Relaxed structures: Pbcn W2C(010) on F-43m ZnS(110)

4 cells of W2C(010) on 5 of ZnS(110), with [001] along [001]; the film is strained by +3.4% and +0.9% in the plane and −2.1% along its normal. The learned potential PET-MAD placed the film on the substrate, for up to three pairs of terminations. DFT then relaxed up to 6 Å on each side of the interface, with the rest of the substrate held and the rest of the film rigid, and the same atoms of each slab alone.

The interface (32 C, 50 S, 64 W and 50 Zn atoms), relaxed in r2SCAN+rVV10:
196
Lattice="0 5.3705 0 -18.9875 0 0 0 0 43.2" pbc="T T F"
S -15.192 4.121 6.863
S -11.394 4.121 6.863
S -7.597 4.121 6.863
S -3.799 4.121 6.863
S -0.002 4.121 6.863
Zn -17.092 3.067 7.428
Zn -13.294 3.067 7.428
Zn -9.497 3.067 7.428
Zn -5.699 3.067 7.428
Zn -1.902 3.067 7.428
Zn -15.188 5.366 8.803
Zn -11.391 5.366 8.803
Zn -7.593 5.366 8.803
Zn -3.796 5.366 8.803
Zn 0.002 5.366 8.803
S -17.088 1.343 8.905
S -13.29 1.343 8.905
S -9.493 1.343 8.905
S -5.695 1.343 8.905
S -1.898 1.343 8.905
Zn -17.087 2.696 10.811
Zn -13.29 2.696 10.811
Zn -9.493 2.696 10.811
Zn -5.695 2.696 10.811
Zn -1.898 2.696 10.811
S -15.189 4.047 10.761
S -11.391 4.047 10.761
S -7.594 4.047 10.761
S -3.796 4.047 10.761
S 0.001 4.047 10.761
Zn -15.19 0 12.682
Zn -11.393 0 12.682
Zn -7.595 0 12.682
Zn -3.797 0 12.682
Zn 0 0 12.682
S -17.089 1.343 12.682
S -13.291 1.343 12.682
S -9.494 1.343 12.682
S -5.696 1.343 12.682
S -1.899 1.343 12.682
Zn -17.089 2.685 14.58
Zn -13.291 2.685 14.58
Zn -9.494 2.685 14.58
Zn -5.696 2.685 14.58
Zn -1.899 2.685 14.58
S -15.19 4.028 14.58
S -11.393 4.028 14.58
S -7.595 4.028 14.58
S -3.797 4.028 14.58
S 0 4.028 14.58
Zn -15.19 0 16.479
Zn -11.393 0 16.479
Zn -7.595 0 16.479
Zn -3.797 0 16.479
Zn 0 0 16.479
S -17.089 1.343 16.479
S -13.291 1.343 16.479
S -9.494 1.343 16.479
S -5.696 1.343 16.479
S -1.899 1.343 16.479
Zn -17.089 2.685 18.378
Zn -13.291 2.685 18.378
Zn -9.494 2.685 18.378
Zn -5.696 2.685 18.378
Zn -1.899 2.685 18.378
S -15.19 4.028 18.378
S -11.393 4.028 18.378
S -7.595 4.028 18.378
S -3.797 4.028 18.378
S 0 4.028 18.378
S -13.295 1.321 20.244
S -9.499 1.263 20.216
Zn -3.799 0.015 20.263
Zn -18.956 0.052 20.261
S -5.722 1.307 20.278
S -17.061 1.386 20.295
S -1.901 1.354 20.293
Zn -7.606 5.315 20.297
Zn -15.197 5.364 20.295
Zn -11.412 5.357 20.278
Zn -9.644 2.504 22.121
Zn -13.302 2.703 22.072
Zn -1.827 2.765 22.132
S -7.688 3.872 22.119
S -3.817 3.979 22.116
Zn -5.738 2.634 22.176
Zn -17.027 2.786 22.167
S -11.402 4 22.169
S -18.947 4.113 22.154
S -15.132 4.104 22.235
S -9.781 1.258 24.138
S -17.257 1.61 24.135
S -13.222 1.575 24.091
Zn -8.527 4.682 24.053
Zn -4.034 4.995 24.13
S -5.503 1.442 24.181
S -1.423 1.74 24.195
Zn -18.764 5.141 24.253
Zn -14.561 5.038 24.373
Zn -11.15 3.886 24.499
C -17.584 4.3 25.821
C -3.349 4.311 25.843
C -12.802 4.412 25.766
C -7.991 4.342 25.897
W -11.61 0.726 25.991
W -18.773 2.673 25.959
W -6.787 0.616 26.131
W -2.117 0.569 26.104
W -9.292 2.747 26.061
W -4.585 2.682 26.114
W -14.036 2.784 26.105
W -16.363 0.545 26.158
C -17.629 1.677 27.348
C -12.805 1.703 27.334
C -8.034 1.658 27.348
W -11.505 3.507 27.279
W -14.093 5.275 27.345
C -3.337 1.658 27.353
W -16.301 3.425 27.369
W -6.774 3.41 27.362
W -2.088 3.422 27.391
W -18.876 5.214 27.354
W -4.575 5.246 27.433
W -9.307 5.305 27.417
W -16.461 0.783 28.948
W -11.681 0.797 28.908
W -18.73 2.559 28.918
W -13.934 2.57 28.944
W -9.185 2.561 28.93
C -5.706 4.341 28.938
C -0.969 4.343 28.924
C -15.197 4.364 28.909
C -10.452 4.356 28.893
W -6.943 0.774 28.98
W -2.2 0.771 28.96
W -4.441 2.544 28.967
W -11.672 3.463 30.346
W -13.959 5.278 30.343
C -15.192 1.675 30.363
C -10.452 1.68 30.363
C -5.7 1.676 30.396
C -0.943 1.663 30.381
W -16.424 3.442 30.355
W -6.932 3.444 30.382
W -2.187 3.424 30.377
W -18.711 5.25 30.355
W -9.228 5.268 30.367
W -4.473 5.271 30.38
W -16.336 0.763 31.92
W -11.589 0.763 31.92
W -6.842 0.763 31.92
W -2.095 0.763 31.92
W -18.802 2.58 31.918
W -14.055 2.58 31.918
W -9.308 2.58 31.918
W -4.561 2.58 31.918
C -17.569 4.357 31.901
C -12.822 4.357 31.901
C -8.075 4.357 31.901
C -3.329 4.357 31.901
W -16.332 3.461 33.332
W -11.585 3.461 33.332
W -6.839 3.461 33.332
W -2.092 3.461 33.332
W -18.809 5.251 33.331
W -14.062 5.251 33.331
W -9.316 5.251 33.331
W -4.569 5.251 33.331
C -17.57 1.67 33.36
C -12.823 1.67 33.36
C -8.076 1.67 33.36
C -3.329 1.67 33.36
W -16.503 0.735 34.939
W -11.756 0.735 34.939
W -7.009 0.735 34.939
W -2.262 0.735 34.939
W -18.64 2.605 34.937
W -13.893 2.605 34.937
W -9.146 2.605 34.937
W -4.399 2.605 34.937
C -15.198 4.355 34.898
C -10.451 4.355 34.898
C -5.704 4.355 34.898
C -0.957 4.355 34.898
W -18.711 0.072 36.102
W -13.964 0.072 36.102
W -9.217 0.072 36.102
W -4.471 0.072 36.102
W -16.435 3.267 36.102
W -11.688 3.267 36.102
W -6.941 3.267 36.102
W -2.194 3.267 36.102
C -15.194 1.673 36.411
C -10.447 1.673 36.411
C -5.7 1.673 36.411
C -0.954 1.673 36.411

The strained slab of Pbcn W2C(010) alone (32 C and 64 W atoms), relaxed in r2SCAN+rVV10:
96
Lattice="0 5.3705 0 -18.9875 0 0 0 0 24" pbc="T T F"
C -17.572 4.322 6.723
C -12.826 4.322 6.723
C -8.079 4.322 6.723
C -3.332 4.322 6.723
W -16.313 0.548 7.031
W -11.566 0.548 7.031
W -6.82 0.548 7.031
W -2.073 0.548 7.031
W -18.831 2.726 7.031
W -14.084 2.726 7.031
W -9.337 2.726 7.031
W -4.59 2.726 7.031
C -17.572 1.637 8.188
C -12.825 1.637 8.188
C -8.078 1.637 8.188
C -3.332 1.637 8.188
W -16.284 3.397 8.187
W -11.537 3.397 8.187
W -6.79 3.397 8.187
W -2.043 3.397 8.187
W -18.86 5.248 8.187
W -14.114 5.248 8.187
W -9.367 5.248 8.187
W -4.62 5.248 8.187
C -15.199 4.322 9.748
C -10.452 4.322 9.748
C -5.705 4.322 9.748
C -0.958 4.322 9.748
W -16.463 0.772 9.797
W -11.717 0.772 9.797
W -6.97 0.772 9.797
W -2.223 0.772 9.797
W -18.681 2.503 9.797
W -13.934 2.503 9.797
W -9.188 2.503 9.797
W -4.441 2.503 9.797
C -15.199 1.637 11.232
C -10.452 1.637 11.232
C -5.705 1.637 11.232
C -0.958 1.637 11.232
W -16.42 3.424 11.222
W -11.673 3.424 11.223
W -6.926 3.424 11.223
W -2.18 3.424 11.222
W -18.725 5.221 11.222
W -13.978 5.221 11.222
W -9.231 5.221 11.222
W -4.484 5.221 11.222
W -16.339 0.729 12.775
W -11.592 0.729 12.775
W -6.845 0.729 12.775
W -2.098 0.729 12.775
W -18.805 2.546 12.773
W -14.058 2.546 12.773
W -9.311 2.546 12.773
W -4.564 2.546 12.773
C -17.572 4.323 12.756
C -12.825 4.323 12.756
C -8.079 4.323 12.756
C -3.332 4.323 12.756
C -17.573 1.636 14.215
C -12.826 1.636 14.215
C -8.079 1.636 14.215
C -3.332 1.636 14.215
W -16.335 3.427 14.188
W -11.589 3.427 14.188
W -6.842 3.427 14.188
W -2.095 3.427 14.188
W -18.812 5.217 14.186
W -14.065 5.217 14.186
W -9.319 5.217 14.186
W -4.572 5.217 14.186
W -16.506 0.701 15.794
W -11.759 0.701 15.794
W -7.012 0.701 15.794
W -2.265 0.701 15.794
W -18.643 2.571 15.793
W -13.896 2.571 15.793
W -9.149 2.571 15.793
W -4.402 2.571 15.793
C -15.201 4.321 15.753
C -10.454 4.321 15.753
C -5.707 4.321 15.753
C -0.96 4.321 15.753
W -18.714 0.038 16.958
W -13.967 0.038 16.958
W -9.22 0.038 16.958
W -4.474 0.038 16.958
W -16.438 3.233 16.957
W -11.691 3.233 16.957
W -6.944 3.233 16.957
W -2.197 3.233 16.957
C -15.197 1.639 17.266
C -10.45 1.639 17.266
C -5.703 1.639 17.266
C -0.957 1.639 17.266

The interface (32 C, 50 S, 64 W and 50 Zn atoms), relaxed in r2SCAN+rVV10:
196
Lattice="0 5.3705 0 -18.9875 0 0 0 0 43.2" pbc="T T F"
S -15.192 4.121 6.838
S -11.394 4.121 6.838
S -7.597 4.121 6.838
S -3.799 4.121 6.838
S -0.002 4.121 6.838
Zn -17.092 3.067 7.403
Zn -13.294 3.067 7.403
Zn -9.497 3.067 7.403
Zn -5.699 3.067 7.403
Zn -1.902 3.067 7.403
Zn -15.188 5.366 8.778
Zn -11.391 5.366 8.778
Zn -7.593 5.366 8.778
Zn -3.796 5.366 8.778
Zn 0.002 5.366 8.778
S -17.088 1.343 8.879
S -13.29 1.343 8.879
S -9.493 1.343 8.879
S -5.695 1.343 8.879
S -1.898 1.343 8.879
S -15.189 4.047 10.736
S -11.391 4.047 10.736
S -7.594 4.047 10.736
S -3.796 4.047 10.736
S 0.001 4.047 10.736
Zn -17.087 2.696 10.786
Zn -13.29 2.696 10.786
Zn -9.493 2.696 10.786
Zn -5.695 2.696 10.786
Zn -1.898 2.696 10.786
Zn -15.19 0 12.656
Zn -11.393 0 12.656
Zn -7.595 0 12.656
Zn -3.797 0 12.656
Zn 0 0 12.656
S -17.089 1.343 12.656
S -13.291 1.343 12.656
S -9.494 1.343 12.656
S -5.696 1.343 12.656
S -1.899 1.343 12.656
Zn -17.089 2.685 14.555
Zn -13.291 2.685 14.555
Zn -9.494 2.685 14.555
Zn -5.696 2.685 14.555
Zn -1.899 2.685 14.555
S -15.19 4.028 14.555
S -11.393 4.028 14.555
S -7.595 4.028 14.555
S -3.797 4.028 14.555
S 0 4.028 14.555
Zn -15.19 0 16.454
Zn -11.393 0 16.454
Zn -7.595 0 16.454
Zn -3.797 0 16.454
Zn 0 0 16.454
S -17.089 1.343 16.454
S -13.291 1.343 16.454
S -9.494 1.343 16.454
S -5.696 1.343 16.454
S -1.899 1.343 16.454
Zn -17.089 2.685 18.352
Zn -13.291 2.685 18.352
Zn -9.494 2.685 18.352
Zn -5.696 2.685 18.352
Zn -1.899 2.685 18.352
S -15.19 4.028 18.352
S -11.393 4.028 18.352
S -7.595 4.028 18.352
S -3.797 4.028 18.352
S 0 4.028 18.352
Zn -15.215 0.005 20.246
Zn -11.393 0.067 20.209
S -17.106 1.322 20.216
S -1.869 1.265 20.201
S -13.315 1.352 20.23
Zn -7.599 0.003 20.252
S -5.678 1.306 20.255
S -9.48 1.379 20.291
Zn -18.966 5.308 20.297
Zn -3.767 5.335 20.268
Zn -13.373 2.807 22.008
Zn -1.71 2.492 22.124
Zn -17.079 2.702 22.053
Zn -5.651 2.694 22.104
S -3.682 3.873 22.067
S -11.446 4.106 22.087
Zn -9.558 2.757 22.176
S -18.958 3.997 22.225
S -7.583 4.014 22.151
S -15.242 4.104 22.156
S -17.045 1.486 24.02
Zn -2.795 4.574 24.026
S -1.558 1.166 24.106
S -5.73 1.507 24.142
S -13.219 1.778 24.09
Zn -7.268 5.118 24.142
Zn -11.845 5.165 24.1
S -10.12 1.599 24.155
Zn -15.651 4.927 24.408
Zn -0.308 3.888 24.652
C -17.585 4.506 25.747
C -8.012 4.332 25.803
C -12.701 4.355 25.811
W -18.657 0.931 25.86
W -11.68 2.638 25.899
C -3.393 4.361 25.89
W -4.4 0.746 26.029
W -7.009 2.557 26.023
W -2.274 2.631 25.982
W -16.57 2.789 26.008
W -13.857 0.659 26.066
W -9.019 0.753 26.071
C -15.203 1.724 27.297
C -10.437 1.725 27.361
C -5.691 1.686 27.402
C -0.948 1.685 27.356
W -18.732 3.465 27.405
W -13.996 3.459 27.415
W -9.235 3.493 27.412
W -16.405 5.348 27.414
W -4.493 3.433 27.464
W -11.64 5.324 27.473
W -6.85 5.27 27.467
W -2.162 5.308 27.477
W -18.683 0.76 28.831
W -11.671 2.646 28.829
W -13.991 0.805 28.898
W -9.225 0.798 28.888
W -4.454 0.767 28.89
W -16.377 2.622 28.878
W -6.901 2.607 28.885
W -2.15 2.623 28.879
C -15.187 4.396 28.885
C -10.428 4.387 28.902
C -5.673 4.365 28.938
C -0.92 4.387 28.892
C -17.559 1.693 30.406
C -12.793 1.711 30.407
C -8.063 1.7 30.424
C -3.301 1.701 30.418
W -18.744 3.466 30.382
W -14.013 3.458 30.378
W -9.262 3.472 30.389
W -4.52 3.457 30.412
W -16.357 5.309 30.376
W -11.612 5.299 30.384
W -6.857 5.296 30.393
W -2.101 5.3 30.398
W -18.773 0.78 31.878
W -14.026 0.78 31.878
W -9.279 0.78 31.878
W -4.532 0.78 31.878
W -16.332 2.617 31.879
W -11.585 2.617 31.879
W -6.838 2.617 31.879
W -2.092 2.617 31.879
C -17.552 4.384 31.86
C -12.805 4.384 31.86
C -8.058 4.384 31.86
C -3.311 4.384 31.86
C -15.18 1.7 33.367
C -10.433 1.7 33.367
C -5.686 1.7 33.367
C -0.939 1.7 33.367
W -18.711 3.474 33.373
W -13.964 3.474 33.373
W -9.217 3.474 33.373
W -4.47 3.474 33.373
W -16.394 5.295 33.373
W -11.647 5.295 33.373
W -6.9 5.295 33.373
W -2.153 5.295 33.373
W -18.75 0.766 34.864
W -14.003 0.766 34.864
W -9.256 0.766 34.864
W -4.509 0.766 34.864
W -16.355 2.624 34.868
W -11.608 2.624 34.868
W -6.861 2.624 34.868
W -2.114 2.624 34.868
C -15.181 4.382 34.885
C -10.434 4.382 34.885
C -5.687 4.382 34.885
C -0.94 4.382 34.885
W -18.514 3.431 36.159
W -13.767 3.431 36.159
W -9.02 3.431 36.159
W -4.273 3.431 36.159
W -16.597 5.328 36.16
W -11.85 5.328 36.16
W -7.103 5.328 36.16
W -2.356 5.328 36.16
C -17.553 1.697 36.44
C -12.806 1.697 36.44
C -8.059 1.697 36.44
C -3.312 1.697 36.44

The strained slab of Pbcn W2C(010) alone (32 C and 64 W atoms), relaxed in r2SCAN+rVV10:
96
Lattice="0 5.3705 0 -18.9875 0 0 0 0 24" pbc="T T F"
C -17.547 4.365 6.65
C -12.8 4.365 6.651
C -8.053 4.365 6.651
C -3.306 4.364 6.65
W -18.459 0.765 6.913
W -13.712 0.765 6.913
W -8.964 0.765 6.913
W -4.217 0.765 6.913
W -16.635 2.594 6.912
W -11.888 2.594 6.912
W -7.141 2.594 6.912
W -2.394 2.594 6.912
C -15.173 1.68 8.181
C -10.427 1.68 8.181
C -5.679 1.68 8.181
C -0.933 1.68 8.182
W -18.693 3.411 8.297
W -13.946 3.411 8.298
W -9.199 3.411 8.298
W -4.452 3.41 8.298
W -16.4 5.319 8.296
W -11.653 5.319 8.296
W -6.906 5.319 8.296
W -2.159 5.319 8.296
W -18.72 0.762 9.744
W -13.973 0.762 9.744
W -9.226 0.762 9.744
W -4.479 0.762 9.744
W -16.374 2.598 9.744
W -11.627 2.598 9.743
W -6.88 2.598 9.743
W -2.133 2.598 9.743
C -15.173 4.365 9.741
C -10.426 4.365 9.741
C -5.679 4.365 9.741
C -0.933 4.365 9.741
W -18.752 3.445 11.246
W -14.005 3.445 11.246
W -9.259 3.445 11.246
W -4.512 3.445 11.246
W -16.34 5.286 11.246
W -11.594 5.286 11.246
W -6.847 5.286 11.246
W -2.1 5.286 11.246
C -17.546 1.68 11.27
C -12.799 1.68 11.27
C -8.053 1.68 11.27
C -3.306 1.68 11.27
W -18.767 0.761 12.737
W -14.02 0.761 12.737
W -9.273 0.761 12.737
W -4.526 0.761 12.737
W -16.326 2.599 12.738
W -11.58 2.599 12.738
W -6.833 2.599 12.738
W -2.086 2.599 12.738
C -17.546 4.366 12.719
C -12.799 4.366 12.719
C -8.053 4.366 12.719
C -3.306 4.366 12.719
C -15.174 1.682 14.225
C -10.427 1.682 14.225
C -5.681 1.682 14.225
C -0.934 1.682 14.225
W -18.705 3.455 14.232
W -13.958 3.455 14.232
W -9.211 3.455 14.232
W -4.465 3.455 14.232
W -16.388 5.277 14.232
W -11.641 5.277 14.232
W -6.894 5.277 14.232
W -2.147 5.277 14.232
W -18.744 0.748 15.722
W -13.997 0.748 15.722
W -9.251 0.748 15.722
W -4.504 0.748 15.722
W -16.349 2.605 15.726
W -11.602 2.605 15.726
W -6.855 2.605 15.726
W -2.108 2.605 15.726
C -15.175 4.363 15.743
C -10.428 4.363 15.743
C -5.681 4.363 15.743
C -0.934 4.363 15.743
W -18.508 3.412 17.018
W -13.761 3.412 17.018
W -9.014 3.412 17.018
W -4.267 3.412 17.018
W -16.591 5.309 17.019
W -11.844 5.309 17.019
W -7.097 5.309 17.019
W -2.351 5.309 17.019
C -17.547 1.678 17.299
C -12.8 1.678 17.299
C -8.054 1.678 17.299
C -3.307 1.678 17.299
